Relaxed structures from a DFT study of P on Ge's site at the intrinsic stacking fault on (111) in Ge (Fd-3m)

They can include metastable forms, forms that only their symmetry keeps from distorting, and reference structures, such as a clean host or a free molecule. Many lattices were held, and may come from another functional. Learned potentials proposed many of the starting structures, and made any amorphous part.

A periodic cell with the fault and a point defect at one site (191 Ge and 1 P atoms), relaxed in r2SCAN:
192
Lattice="12.0491 -6.9566 0 0 13.9131 0 0 0 26.2725" pbc="T T T"
Ge 6.025 -3.478 2.443
Ge 10.034 -3.471 2.448
Ge 0 0 2.41
Ge 4.026 0.003 2.448
Ge 8.033 0 2.441
Ge 2.016 3.485 2.448
Ge 6.025 3.478 2.443
Ge 10.039 3.469 2.448
Ge 0 6.957 2.443
Ge 4.017 6.957 2.44
Ge 8.023 6.959 2.448
Ge 2.011 10.425 2.448
Ge 2.018 -1.165 3.24
Ge 0 2.331 3.239
Ge 10.031 5.791 3.24
Ge 8.031 -4.636 3.267
Ge 6.031 -1.162 3.265
Ge 10.041 -1.153 3.265
Ge 4.019 2.32 3.267
Ge 8.028 2.315 3.265
Ge 2.009 5.804 3.265
Ge 6.019 5.794 3.265
Ge 0 9.273 3.267
Ge 4.022 9.272 3.265
Ge 8.032 -4.636 5.725
Ge 1.997 -1.152 5.711
Ge 6.025 -1.158 5.724
Ge 10.04 -1.16 5.724
Ge 0 2.306 5.71
Ge 4.018 2.32 5.726
Ge 8.034 2.319 5.724
Ge 2.01 5.797 5.724
Ge 6.025 5.799 5.723
Ge 10.053 5.805 5.71
Ge 0 9.274 5.726
Ge 4.016 9.275 5.724
Ge 10.04 -5.796 6.54
Ge 4.011 -2.315 6.53
Ge 8.032 -2.318 6.543
Ge 2.01 1.161 6.541
Ge 6.026 1.16 6.544
Ge 10.041 1.159 6.543
Ge 0 4.631 6.53
Ge 4.018 4.639 6.543
Ge 8.039 4.642 6.529
Ge 2.009 8.115 6.544
Ge 6.024 8.117 6.543
Ge 0 11.593 6.541
Ge 10.042 -5.797 9
Ge 4.012 -2.315 8.993
Ge 8.032 -2.318 9.001
Ge 2.008 1.16 9
Ge 6.025 1.161 9.001
Ge 10.041 1.16 9.001
Ge 0 4.633 8.992
Ge 4.017 4.639 9.001
Ge 8.038 4.642 8.992
Ge 2.008 8.117 9.001
Ge 6.024 8.117 9.001
Ge 0 11.596 9
Ge 6.021 -3.475 9.816
Ge 10.041 -3.478 9.819
Ge 0 0.001 9.821
Ge 4.016 0.001 9.82
Ge 8.033 0.001 9.821
Ge 2.008 3.479 9.819
Ge 6.028 3.481 9.816
Ge 10.041 3.48 9.819
Ge 0 6.954 9.816
Ge 4.017 6.958 9.821
Ge 8.033 6.958 9.819
Ge 2.008 10.436 9.819
Ge 6.023 -3.476 12.293
Ge 10.041 -3.477 12.296
Ge 0 0.001 12.297
Ge 4.016 0.001 12.296
Ge 8.033 0.002 12.296
Ge 2.008 3.479 12.296
Ge 6.026 3.481 12.293
Ge 10.041 3.48 12.296
Ge 0 6.956 12.293
Ge 4.016 6.958 12.296
Ge 8.033 6.958 12.295
Ge 2.008 10.437 12.296
Ge 10.041 -5.796 13.117
Ge 4.016 -2.318 13.12
Ge 8.032 -2.318 13.116
Ge 2.008 1.161 13.118
Ge 6.024 1.162 13.116
Ge 10.042 1.161 13.116
Ge 0 4.639 13.12
Ge 4.017 4.638 13.116
Ge 8.032 4.639 13.12
Ge 2.007 8.117 13.116
Ge 6.024 8.118 13.116
Ge 0 11.595 13.118
Ge 10.04 -5.795 15.593
Ge 4.018 -2.318 15.597
Ge 8.032 -2.318 15.592
Ge 2.008 1.161 15.594
Ge 6.024 1.161 15.592
Ge 10.041 1.161 15.592
Ge 0 4.641 15.597
Ge 4.016 4.639 15.592
Ge 8.031 4.638 15.597
Ge 2.008 8.117 15.592
Ge 6.024 8.117 15.592
Ge 0 11.595 15.594
Ge 6.028 -3.479 16.417
Ge 10.04 -3.476 16.413
Ge 0 0.001 16.411
Ge 4.017 0.002 16.414
Ge 8.032 0.001 16.411
Ge 2.009 3.48 16.413
Ge 6.021 3.478 16.417
Ge 10.04 3.479 16.413
Ge 0 6.962 16.417
Ge 4.016 6.958 16.411
Ge 8.032 6.958 16.413
Ge 2.008 10.435 16.414
Ge 6.03 -3.481 18.878
Ge 10.04 -3.475 18.872
Ge 0 0.001 18.869
Ge 4.018 0 18.872
Ge 8.032 0.001 18.87
Ge 2.008 3.481 18.872
Ge 6.018 3.476 18.878
Ge 10.039 3.477 18.872
Ge 0 6.964 18.878
Ge 4.016 6.957 18.87
Ge 8.03 6.957 18.872
Ge 2.009 10.434 18.872
Ge 8.041 -4.642 19.701
Ge 2.009 -1.159 19.683
Ge 6.026 -1.16 19.69
Ge 10.041 -1.156 19.69
Ge 0 2.321 19.683
Ge 4.008 2.315 19.702
Ge 8.03 2.319 19.69
Ge 2.007 5.801 19.69
Ge 6.022 5.796 19.69
Ge 10.039 5.797 19.683
Ge 0 9.286 19.702
Ge 4.019 9.275 19.69
Ge 2.016 -1.164 22.143
Ge 6.027 -1.161 22.15
Ge 10.041 -1.155 22.15
Ge 0 2.328 22.142
Ge 8.029 2.317 22.15
Ge 2.008 5.801 22.15
Ge 6.021 5.796 22.15
Ge 10.033 5.793 22.142
Ge 4.019 9.274 22.15
Ge 8.039 -4.641 22.169
Ge 4.01 2.315 22.169
Ge 0 9.283 22.169
Ge 10.062 -5.809 22.969
Ge 4.021 -2.322 22.968
Ge 8.037 -2.318 22.973
Ge 1.986 1.147 22.97
Ge 6.022 1.156 22.973
Ge 10.038 1.163 22.973
Ge 0 4.644 22.968
Ge 4.012 4.638 22.973
Ge 8.027 4.635 22.968
Ge 2.011 8.12 22.973
Ge 6.026 8.112 22.973
Ge 0 11.62 22.97
Ge 10.064 -5.81 25.443
Ge 4.028 -2.325 25.426
Ge 8.042 -2.33 25.43
Ge 1.985 1.146 25.444
Ge 6.011 1.157 25.43
Ge 10.046 1.173 25.43
Ge 4.007 4.627 25.43
Ge 8.021 4.631 25.426
Ge 0 4.651 25.426
Ge 2.004 8.129 25.43
Ge 6.038 8.114 25.43
Ge 0 11.62 25.444
Ge 6.033 -3.483 26.257
Ge 10.063 -3.477 26.266
P 0 0 26.251
Ge 4.007 -0.02 26.267
Ge 8.033 0 26.255
Ge 1.986 3.48 26.267
Ge 6.016 3.473 26.257
Ge 10.028 3.496 26.267
Ge 8.042 6.937 26.266
Ge 0 6.966 26.257
Ge 4.016 6.956 26.254
Ge 2.021 10.453 26.267
